Relaxed crystal structures

AgCu2AsS4 (I-42m), relaxed in r2SCAN+rVV10:
{"group": "I-42m", "cell": {"a": 5.508, "c": 10.111}, "sites": [["Ag", "2a", 0, 0, 0], ["As", "2b", 0, 0, 0.5], ["Cu", "4d", 0, 0.5, 0.25], ["S", "8i", 0.2729, 0.2729, 0.1342]]}

Cu2AuAsS4 (I-42m), relaxed in r2SCAN+rVV10:
{"group": "I-42m", "cell": {"a": 5.44, "c": 10.293}, "sites": [["Au", "2a", 0, 0, 0], ["As", "2b", 0, 0, 0.5], ["Cu", "4d", 0, 0.5, 0.25], ["S", "8i", 0.2684, 0.2684, 0.1328]]}

Ag2CuAsS4 (I-42m), relaxed in r2SCAN+rVV10:
{"group": "I-42m", "cell": {"a": 5.264, "c": 11.906}, "sites": [["Cu", "2a", 0, 0, 0], ["As", "2b", 0, 0, 0.5], ["Ag", "4d", 0, 0.5, 0.25], ["S", "8i", 0.2558, 0.2558, 0.1075]]}

TlCu2AsS4 (I-42m), relaxed in r2SCAN+rVV10:
{"group": "I-42m", "cell": {"a": 6.221, "c": 8.575}, "sites": [["Tl", "2a", 0, 0, 0], ["As", "2b", 0, 0, 0.5], ["Cu", "4d", 0, 0.5, 0.25], ["S", "8i", 0.3017, 0.3017, 0.1564]]}

AgCu2AsS4 (Pmn21), relaxed in r2SCAN+rVV10:
{"group": "Pmn2_1", "cell": {"a": 7.688, "b": 6.398, "c": 6.242}, "sites": [["Ag", "2a", 0, 0.1528, 0.49], ["As", "2a", 0, 0.82, -0.0195], ["Cu", "4b", 0.2495, 0.327, 0.9862], ["S", "2a", 0, 0.787, 0.3362], ["S", "2a", 0, 0.1572, 0.8899], ["S", "4b", 0.268, 0.3426, 0.3489]]}

AgCu2AsS4 (I-4), relaxed in r2SCAN+rVV10:
{"group": "I-4", "cell": {"a": 5.326, "c": 10.862}, "sites": [["Cu", "2a", 0, 0, 0], ["As", "2b", 0, 0, 0.5], ["Ag", "2c", 0, 0.5, 0.25], ["Cu", "2d", 0, 0.5, 0.75], ["S", "8g", 0.273, 0.2366, 0.117]]}
